Relaxed structures from a DFT study of Cr on Mo's site in Mo (Im-3m)

They can include metastable forms and reference structures, such as a clean host or a free molecule. Learned potentials proposed many of the starting structures, and made any amorphous part.

A periodic cell (CrMo215), relaxed in r2SCAN:
216
Lattice="-9.4532 9.4532 9.4532 9.4532 -9.4532 9.4532 9.4532 9.4532 -9.4532" pbc="T T T"
Mo 7.894 7.894 -7.894
Mo 6.304 6.304 -6.304
Mo 9.453 6.307 -6.307
Mo 6.307 9.453 -6.307
Mo 4.727 4.727 -4.727
Mo 7.878 4.728 -4.728
Mo 11.029 4.728 -4.728
Mo 4.728 7.878 -4.728
Mo 7.879 7.879 -4.732
Mo 4.728 11.029 -4.728
Mo 6.301 3.151 -3.151
Mo 9.453 3.152 -3.152
Mo 12.605 3.151 -3.151
Mo 3.151 6.301 -3.151
Mo 6.302 6.302 -3.152
Mo 9.453 6.303 -3.153
Mo 3.152 9.453 -3.152
Mo 6.303 9.453 -3.153
Mo 3.151 12.605 -3.151
Mo 3.149 3.149 -3.149
Mo 1.559 1.559 -1.559
Mo 4.721 1.575 -1.575
Mo 7.876 1.575 -1.575
Mo 11.03 1.575 -1.575
Mo 14.185 1.575 -1.575
Mo 1.575 4.721 -1.575
Mo 4.725 4.725 -1.575
Mo 7.877 4.727 -1.576
Mo 11.029 4.727 -1.576
Mo 1.575 7.876 -1.575
Mo 4.727 7.877 -1.576
Mo 7.878 7.878 -1.577
Mo 1.575 11.03 -1.575
Mo 4.727 11.029 -1.576
Mo 1.575 14.185 -1.575
Cr 0 0 0
Mo 3.13 0 0
Mo 6.296 0 0
Mo 9.453 0 0
Mo 12.611 0 0
Mo 15.777 0 0
Mo 0 3.13 0
Mo 3.146 3.146 0
Mo 6.3 3.15 0
Mo 9.453 3.151 0
Mo 12.606 3.15 0
Mo 0 6.296 0
Mo 3.15 6.3 0
Mo 6.302 6.302 0
Mo 9.453 6.302 0
Mo 0 9.453 0
Mo 3.151 9.453 0
Mo 6.302 9.453 0
Mo 0 12.611 0
Mo 3.15 12.606 0
Mo 0 15.777 0
Mo 1.559 -1.559 1.559
Mo 4.721 -1.575 1.575
Mo 7.876 -1.575 1.575
Mo 11.03 -1.575 1.575
Mo 14.185 -1.575 1.575
Mo -1.559 1.559 1.559
Mo 1.559 1.559 1.559
Mo 4.721 1.575 1.575
Mo 7.876 1.575 1.575
Mo 11.03 1.575 1.575
Mo 14.185 1.575 1.575
Mo -1.575 4.721 1.575
Mo 1.575 4.721 1.575
Mo 4.725 4.725 1.575
Mo 7.877 4.727 1.576
Mo 11.029 4.727 1.576
Mo -1.575 7.876 1.575
Mo 1.575 7.876 1.575
Mo 4.727 7.877 1.576
Mo 7.878 7.878 1.577
Mo -1.575 11.03 1.575
Mo 1.575 11.03 1.575
Mo 4.727 11.029 1.576
Mo -1.575 14.185 1.575
Mo 1.575 14.185 1.575
Mo 3.149 -3.149 3.149
Mo 0 0 3.13
Mo 3.146 0 3.146
Mo -3.149 3.149 3.149
Mo 0 3.146 3.146
Mo 3.149 3.149 3.149
Mo 6.301 -3.151 3.151
Mo 9.453 -3.152 3.152
Mo 12.605 -3.151 3.151
Mo 6.3 0 3.15
Mo 9.453 0 3.151
Mo 12.606 0 3.15
Mo 6.301 3.151 3.151
Mo 9.453 3.152 3.152
Mo 12.605 3.151 3.151
Mo -3.151 6.301 3.151
Mo 0 6.3 3.15
Mo 3.151 6.301 3.151
Mo 6.302 6.302 3.152
Mo 9.453 6.303 3.153
Mo -3.152 9.453 3.152
Mo 0 9.453 3.151
Mo 3.152 9.453 3.152
Mo 6.303 9.453 3.153
Mo -3.151 12.605 3.151
Mo 0 12.606 3.15
Mo 3.151 12.605 3.151
Mo 4.727 -4.727 4.727
Mo 7.878 -4.728 4.728
Mo 11.029 -4.728 4.728
Mo 1.575 -1.575 4.721
Mo 4.725 -1.575 4.725
Mo 7.877 -1.576 4.727
Mo 11.029 -1.576 4.727
Mo -1.575 1.575 4.721
Mo 1.575 1.575 4.721
Mo 4.725 1.575 4.725
Mo 7.877 1.576 4.727
Mo 11.029 1.576 4.727
Mo -4.727 4.727 4.727
Mo -1.575 4.725 4.725
Mo 1.575 4.725 4.725
Mo 4.727 4.727 4.727
Mo 7.878 4.728 4.728
Mo 11.029 4.728 4.728
Mo -4.728 7.878 4.728
Mo -1.576 7.877 4.727
Mo 1.576 7.877 4.727
Mo 4.728 7.878 4.728
Mo 7.879 7.879 4.732
Mo -4.728 11.029 4.728
Mo -1.576 11.029 4.727
Mo 1.576 11.029 4.727
Mo 4.728 11.029 4.728
Mo 6.304 -6.304 6.304
Mo 9.453 -6.307 6.307
Mo 3.151 -3.151 6.301
Mo 6.302 -3.152 6.302
Mo 9.453 -3.153 6.303
Mo 0 0 6.296
Mo 3.15 0 6.3
Mo 6.302 0 6.302
Mo 9.453 0 6.302
Mo -3.151 3.151 6.301
Mo 0 3.15 6.3
Mo 3.151 3.151 6.301
Mo 6.302 3.152 6.302
Mo 9.453 3.153 6.303
Mo -6.304 6.304 6.304
Mo -3.152 6.302 6.302
Mo 0 6.302 6.302
Mo 3.152 6.302 6.302
Mo 6.304 6.304 6.304
Mo 9.453 6.307 6.307
Mo -6.307 9.453 6.307
Mo -3.153 9.453 6.303
Mo 0 9.453 6.302
Mo 3.153 9.453 6.303
Mo 6.307 9.453 6.307
Mo 7.894 -7.894 7.894
Mo 4.728 -4.728 7.878
Mo 7.879 -4.732 7.879
Mo 1.575 -1.575 7.876
Mo 4.727 -1.576 7.877
Mo 7.878 -1.577 7.878
Mo -1.575 1.575 7.876
Mo 1.575 1.575 7.876
Mo 4.727 1.576 7.877
Mo 7.878 1.577 7.878
Mo -4.728 4.728 7.878
Mo -1.576 4.727 7.877
Mo 1.576 4.727 7.877
Mo 4.728 4.728 7.878
Mo 7.879 4.732 7.879
Mo -7.894 7.894 7.894
Mo -4.732 7.879 7.879
Mo -1.577 7.878 7.878
Mo 1.577 7.878 7.878
Mo 4.732 7.879 7.879
Mo 7.894 7.894 7.894
Mo 6.307 -6.307 9.453
Mo 3.152 -3.152 9.453
Mo 6.303 -3.153 9.453
Mo 0 0 9.453
Mo 3.151 0 9.453
Mo 6.302 0 9.453
Mo -3.152 3.152 9.453
Mo 0 3.151 9.453
Mo 3.152 3.152 9.453
Mo 6.303 3.153 9.453
Mo -6.307 6.307 9.453
Mo -3.153 6.303 9.453
Mo 0 6.302 9.453
Mo 3.153 6.303 9.453
Mo 6.307 6.307 9.453
Mo 4.728 -4.728 11.029
Mo 1.575 -1.575 11.03
Mo 4.727 -1.576 11.029
Mo -1.575 1.575 11.03
Mo 1.575 1.575 11.03
Mo 4.727 1.576 11.029
Mo -4.728 4.728 11.029
Mo -1.576 4.727 11.029
Mo 1.576 4.727 11.029
Mo 4.728 4.728 11.029
Mo 3.151 -3.151 12.605
Mo 0 0 12.611
Mo 3.15 0 12.606
Mo -3.151 3.151 12.605
Mo 0 3.15 12.606
Mo 3.151 3.151 12.605
Mo 1.575 -1.575 14.185
Mo -1.575 1.575 14.185
Mo 1.575 1.575 14.185
Mo 0 0 15.777
